Relaxed structures: Fm-3m Li2Te(111) on R-3m B6O(10-11)

4 cells of Li2Te(111) on 3 of B6O(10-11), with [1-10] along [10-1-2]; the film is strained by +1.5% and −4.7% in the plane and +0.9% along its normal. The learned potential PET-MAD placed the film on the substrate, for up to three pairs of terminations. DFT then relaxed up to 6 Å on each side of the interface, with the rest of the substrate held and the rest of the film rigid, and the same atoms of each slab alone.

The interface (144 B, 40 Li, 24 O and 20 Te atoms), relaxed in r2SCAN+rVV10:
228
Lattice="7.4477 4.5773 0 -7.9436 4.5773 0 0 0 48" pbc="T T F"
O -7.291 4.977 6.997
O -2.161 4.977 6.997
O 2.97 4.977 6.997
B -1.438 2.268 7.302
B -5.201 3.11 7.308
B -0.07 3.11 7.308
B 5.06 3.109 7.308
B -4.251 6.845 7.302
B 0.879 6.845 7.302
B 0.027 1.421 7.715
B -6.663 3.957 7.714
B -1.533 3.957 7.714
B 3.598 3.957 7.714
B -2.786 5.998 7.715
B 2.344 5.998 7.715
B -1.545 1.151 8.612
B -4.144 2.707 8.6
B -2.483 2.679 8.612
B 0.987 2.707 8.6
B 2.647 2.679 8.612
B -5.084 4.234 8.601
B 0.046 4.234 8.601
B 5.177 4.234 8.601
B -4.358 5.728 8.612
B 0.772 5.728 8.612
B -1.827 7.284 8.6
B -0.166 7.256 8.612
B -0.023 1.477 9.486
B -6.636 3.888 9.486
B -1.506 3.888 9.486
B 3.624 3.888 9.486
B -2.837 6.055 9.486
B 2.294 6.055 9.486
B -1.53 2.213 10.041
B 3.6 2.213 10.041
B -5.14 3.147 10.005
B -0.01 3.147 10.005
B 5.121 3.147 10.005
B 0.787 6.791 10.041
O 0.68 0.417 10.253
O -2.133 4.995 10.253
O 2.997 4.995 10.253
O -4.499 3.542 11.294
O 0.632 3.542 11.294
O 5.762 3.541 11.294
B 1.319 0.811 11.53
B -2.272 1.757 11.489
B 2.858 1.757 11.489
B -1.494 5.388 11.53
B 3.636 5.388 11.53
B 0.045 6.334 11.489
B -3.79 2.481 12.063
B 1.341 2.481 12.063
B -5.124 4.653 12.063
B 0.006 4.653 12.063
B 5.137 4.653 12.063
B -1.472 7.059 12.063
B -1.34 1.285 12.93
B 0.348 1.258 12.949
B -2.272 2.801 12.93
B 2.858 2.801 12.93
B -6.664 4.319 12.949
B -1.533 4.319 12.949
B 3.597 4.319 12.949
B -2.465 5.836 12.949
B 2.665 5.836 12.949
B -4.153 5.862 12.93
B 0.977 5.862 12.93
B 0.045 7.379 12.93
B -3.811 2.468 13.816
B 1.319 2.468 13.816
B -5.146 4.64 13.816
B -0.016 4.64 13.816
B 5.115 4.64 13.816
B -1.494 7.045 13.816
B -2.311 1.733 14.349
B 2.819 1.733 14.349
B 0.006 6.31 14.349
B 1.28 0.787 14.39
B -1.533 5.364 14.39
B 3.597 5.364 14.39
O -4.437 3.579 14.585
O 0.693 3.579 14.585
O 5.824 3.579 14.585
O -1.685 2.117 15.644
O 3.445 2.117 15.644
O 0.632 6.695 15.644
B 0.541 0.333 15.839
B -2.272 4.91 15.839
B 2.858 4.91 15.839
B -3.811 3.964 15.88
B 1.319 3.964 15.88
B 6.45 3.964 15.88
B -0.976 1.057 16.413
B -2.311 3.229 16.413
B 2.819 3.229 16.413
B -3.789 5.634 16.413
B 1.341 5.634 16.413
B 0.006 7.806 16.413
B 0.541 1.377 17.28
B -3.85 2.895 17.299
B 1.28 2.895 17.299
B -6.47 4.438 17.28
B -4.782 4.412 17.299
B -1.34 4.438 17.28
B 0.348 4.412 17.299
B 3.791 4.438 17.28
B 5.478 4.412 17.299
B -2.272 5.955 17.28
B 2.858 5.955 17.28
B -1.533 7.472 17.299
B -0.998 1.044 18.166
B -2.333 3.215 18.166
B 2.798 3.215 18.166
B -3.811 5.621 18.166
B 1.319 5.621 18.166
B -0.016 7.793 18.166
B 0.502 0.309 18.699
B -3.851 3.94 18.74
B 1.28 3.94 18.74
B 6.41 3.94 18.74
B -2.311 4.886 18.699
B 2.819 4.886 18.699
O -1.624 2.155 18.935
O 3.507 2.155 18.935
O 0.693 6.732 18.935
O -6.817 5.259 19.992
O -1.667 5.281 19.992
O 3.45 5.287 19.982
B -1.002 2.541 20.221
B 4.128 2.542 20.218
B -4.595 3.492 20.191
B 0.551 3.482 20.218
B 5.676 3.49 20.193
B 1.313 7.108 20.23
B 4.145 4.21 20.733
B 0.493 1.788 20.753
B -6.116 4.198 20.761
B -0.967 4.217 20.775
B -2.309 6.392 20.756
B 2.815 6.389 20.755
B -1.061 1.47 21.617
B -3.667 3.03 21.633
B -1.975 2.999 21.634
B 3.158 2.982 21.624
B -4.603 4.54 21.642
B 5.661 4.536 21.625
B -3.857 6.069 21.637
B 1.471 2.976 21.659
B 0.562 4.511 21.689
B 1.282 6.038 21.659
B 0.345 7.54 21.652
B -1.337 7.612 21.658
B 0.459 1.718 22.496
B -6.174 4.189 22.509
B -1.01 4.238 22.544
B 4.117 4.223 22.458
B -2.321 6.359 22.493
B 2.812 6.353 22.504
B -0.991 2.54 22.97
B 4.125 2.559 23.056
B 0.474 3.36 23.099
B -4.624 3.477 23.06
B 5.565 3.493 23.058
B 1.318 7.096 23.083
O -6.863 5.212 23.247
O -1.666 5.304 23.203
O 3.486 5.312 23.208
Li -5.23 5.848 23.834
Li -2.702 1.797 24.104
Li 3.069 4.061 24.437
Li -2.114 6.25 24.688
Li -7.249 4.738 25.079
Te -3.728 4.037 25.229
Te 0.615 6.568 25.177
Te 1.081 2.91 25.433
Te 5.595 4.263 25.464
Li -0.962 4.333 26.132
Li -4.336 6.735 26.178
Li 2.954 6.318 26.425
Li 0.339 6.839 28.003
Li 0.557 2.108 28.088
Li -3.438 4.33 28.202
Li 4.51 4.338 28.212
Te 3.215 2.066 29.016
Te -0.804 4.416 28.985
Te 2.959 6.588 29.1
Te 6.987 4.396 29.186
Li -1.89 2.037 30.045
Li -5.862 4.325 30.045
Li 1.833 4.325 30.045
Li -2.138 6.614 30.045
Li 3.211 2.085 31.898
Li -0.761 4.374 31.898
Li 6.934 4.374 31.898
Li 2.963 6.663 31.898
Te -1.904 2.061 32.86
Te -5.876 4.35 32.86
Te 1.82 4.35 32.86
Te -2.152 6.639 32.86
Li 0.675 2.037 33.823
Li -3.297 4.325 33.823
Li 4.399 4.325 33.823
Li 0.427 6.614 33.823
Li -1.92 2.085 35.676
Li -5.892 4.374 35.676
Li 1.804 4.374 35.676
Li -2.168 6.663 35.676
Te 0.661 2.061 36.638
Te -3.311 4.35 36.638
Te 4.385 4.35 36.638
Te 0.413 6.639 36.638
Li 3.245 2.026 37.598
Li -0.726 4.315 37.598
Li 6.969 4.315 37.598
Li 2.997 6.604 37.598
Li 0.666 2.063 39.42
Li -3.306 4.352 39.42
Li 4.39 4.352 39.42
Li 0.418 6.641 39.42
Te 3.244 2.039 40.415
Te -0.727 4.328 40.415
Te 6.968 4.328 40.415
Te 2.997 6.617 40.415
Li -1.864 2.005 41.127
Li -5.836 4.293 41.127
Li 1.859 4.293 41.127
Li -2.112 6.582 41.127

The strained slab of Fm-3m Li2Te(111) alone (40 Li and 20 Te atoms), relaxed in r2SCAN+rVV10:
60
Lattice="7.4477 4.5773 0 -7.9436 4.5773 0 0 0 30.24" pbc="T T F"
Li -1.955 2.168 6.87
Li -5.926 4.457 6.87
Li 1.769 4.457 6.87
Li -2.203 6.745 6.87
Te 0.632 2.132 7.579
Te -3.339 4.42 7.579
Te 4.356 4.42 7.579
Te 0.384 6.709 7.579
Li 3.212 2.11 8.576
Li -0.759 4.398 8.576
Li 6.936 4.398 8.576
Li 2.964 6.687 8.576
Li 0.621 2.146 10.39
Li -3.351 4.434 10.39
Li 4.345 4.434 10.39
Li 0.373 6.723 10.39
Te 3.207 2.113 11.359
Te -0.765 4.401 11.359
Te 6.931 4.401 11.359
Te 2.959 6.69 11.359
Li -1.902 2.078 12.288
Li -5.874 4.367 12.288
Li 1.822 4.367 12.288
Li -2.15 6.656 12.288
Li 3.199 2.127 14.141
Li -0.773 4.415 14.141
Li 6.923 4.416 14.141
Li 2.951 6.704 14.141
Te -1.916 2.103 15.104
Te -5.888 4.392 15.104
Te 1.808 4.392 15.104
Te -2.164 6.68 15.104
Li 0.663 2.078 16.066
Li -3.308 4.367 16.066
Li 4.387 4.367 16.066
Li 0.415 6.656 16.066
Li -1.931 2.127 17.919
Li -5.903 4.415 17.919
Li 1.793 4.415 17.919
Li -2.179 6.704 17.919
Te 0.65 2.103 18.881
Te -3.322 4.392 18.881
Te 4.373 4.392 18.881
Te 0.402 6.68 18.881
Li 3.234 2.068 19.841
Li -0.738 4.357 19.841
Li 6.958 4.357 19.841
Li 2.986 6.645 19.841
Li 0.655 2.105 21.663
Li -3.317 4.394 21.663
Li 4.379 4.394 21.663
Li 0.407 6.682 21.663
Te 3.233 2.081 22.658
Te -0.739 4.37 22.658
Te 6.957 4.37 22.658
Te 2.985 6.658 22.658
Li -1.876 2.046 23.37
Li -5.848 4.335 23.37
Li 1.848 4.335 23.37
Li -2.124 6.624 23.37
